Relaxed structures: amorphous SiO2/HfO2 with an oxide layer of 75% Ca and 25% Tm

Each slab has the added oxide between SiO2 below and HfO2 above. Learned potentials melted, quenched and relaxed it. DFT then relaxed only its middle, for up to 12 steps.

A slab (Ca6Hf24O105Si24Tm2), relaxed in r2SCAN:
161
Lattice="10.5 0 0 0 10.5 0 0 0 29" pbc="T T F"
O 0.847 8.879 5.214
O 0.932 1.259 5.43
O 0.265 6.257 5.541
O 2.784 7.264 5.556
Si 1.23 7.497 5.984
O 1.045 3.868 6.135
Si 0.783 10.255 6.065
O 8.918 4.305 6.203
O 5.348 8.243 6.166
O 4.71 5.647 6.294
Si 10.377 4.962 6.448
Si 4.135 7.156 6.413
Si 1.398 2.364 6.559
O 9.794 10.191 6.662
O 8.168 1.87 6.785
O 2.973 2.084 6.86
O 4.761 0.127 6.951
O 6.418 3.913 6.981
O 2.071 10.156 7.084
Si 7.937 3.423 7.158
Si 5.804 9.42 7.235
O 7.31 9.97 7.166
Si 8.584 0.428 7.409
Si 3.33 0.616 7.49
Si 5.347 4.935 7.61
O 1.03 7.616 7.614
O 0.608 2.029 7.94
O 10.328 5.417 8.01
O 3.703 7.353 7.972
O 4.253 4.157 8.519
O 5.888 6.121 8.632
O 8.192 3.64 8.732
O 5.713 8.797 8.738
Si 0.256 6.779 8.779
O 9.165 0.664 8.93
Si 4.938 7.411 9.029
O 3.46 0.611 9.097
O 9.388 7.661 9.122
Si 0.075 1.37 9.28
O 1.093 0.316 9.957
Si 4.037 3.5 9.974
O 1.159 6.778 10.113
O 10.255 2.639 10.243
O 2.646 2.677 10.185
Si 8.724 3.242 10.226
O 5.228 2.508 10.444
Si 2.593 0.999 10.519
Si 8.668 8.276 10.45
O 7.932 9.714 10.476
O 4.479 7.251 10.603
O 7.866 2.016 10.856
O 7.637 7.187 10.99
O 8.858 4.592 11.104
O 3.737 4.702 11.052
O 3.914 0.406 11.424
Si 7.812 0.504 11.501
O 9.949 8.384 11.497
Si 0.792 7.399 11.591
Si 4.448 5.995 11.739
Si 5.077 1.523 11.775
O 1.758 1.291 12.002
O 6.302 0.496 12.118
O 5.974 5.631 12.112
Ca 1.798 3.485 12.321
O 1.773 8.472 12.253
O 0.34 6.05 12.371
Si 9.493 5.088 12.537
Si 7.09 6.769 12.474
Tm 0.421 10.296 12.547
O 8.879 0.283 12.652
Ca 4.045 8.793 12.767
O 4.755 2.469 12.999
O 3.628 6.466 13.017
O 8.336 5.997 13.232
O 6.49 8.041 13.226
O 10.128 3.838 13.285
O 2.99 10.362 14.295
O 0.47 0.885 14.415
O 2.471 2.622 14.495
Si 2.014 1.103 14.75
Ca 6.784 9.62 14.846
Tm 4.691 2.65 15.083
Ca 0.074 3.138 15.266
Ca 3.571 6.126 15.372
O 4.669 8.369 15.41
O 5.935 1.021 15.607
O 5.422 4.496 15.655
O 1.831 7.964 16.021
O 1.447 4.69 16.139
Hf 3.182 9.405 16.127
O 2.128 0.883 16.391
O 7.314 9.802 17.301
O 7.381 2.809 17.432
O 4.709 2.628 17.493
O 4.532 6.087 17.534
O 7.255 6.134 17.485
O 10.033 9.79 17.536
Hf 6.239 1.028 17.614
O 10.38 2.7 17.64
Hf 6.093 4.548 17.559
O 9.913 6.298 17.554
O 4.585 10.019 17.561
Hf 0.583 7.974 17.671
Ca 5.949 7.961 17.661
Hf 0.789 0.844 18.044
Hf 0.827 4.789 17.95
O 2.035 9.412 18.174
O 1.8 6.604 18.533
O 2.437 4.222 19
Hf 8.692 2.809 19.102
Hf 8.53 6.249 19.122
Hf 8.592 9.692 19.092
O 7.627 1.016 19.235
O 2.385 1.212 19.211
Hf 3.735 2.733 19.217
Hf 3.575 6.088 19.219
O 7.547 4.454 19.348
Hf 3.605 9.929 19.284
O 7.519 8.016 19.359
O 4.913 4.469 19.605
O 10.049 4.508 19.619
O 4.428 8.01 19.575
O 10.102 8.076 19.574
O 10.114 0.945 19.662
O 4.947 1.002 19.65
O 3.67 2.757 21.306
O 8.917 2.755 21.302
O 3.665 6.248 21.308
O 8.914 6.248 21.31
O 3.668 9.748 21.309
O 8.917 9.745 21.308
O 6.194 2.75 21.498
O 0.943 2.751 21.503
O 6.191 6.249 21.505
O 0.94 6.25 21.511
O 0.942 9.748 21.506
O 6.192 9.749 21.503
Hf 5.08 1 21.792
Hf 10.331 1 21.79
Hf 5.077 4.499 21.791
Hf 10.327 4.5 21.795
Hf 5.077 7.997 21.792
Hf 10.328 7.999 21.798
Hf 2.415 2.75 22.89
Hf 7.664 2.75 22.887
Hf 2.414 6.248 22.895
Hf 7.662 6.248 22.893
Hf 2.413 9.748 22.893
Hf 7.663 9.748 22.891
O 1.268 1 23.316
O 3.708 1.002 23.262
O 6.517 1.001 23.316
O 8.956 1.002 23.257
O 1.265 4.498 23.322
O 3.706 4.499 23.265
O 6.515 4.498 23.316
O 8.956 4.498 23.267
O 1.265 8.001 23.326
O 3.705 7.998 23.263
O 6.514 8 23.319
O 8.955 7.999 23.268
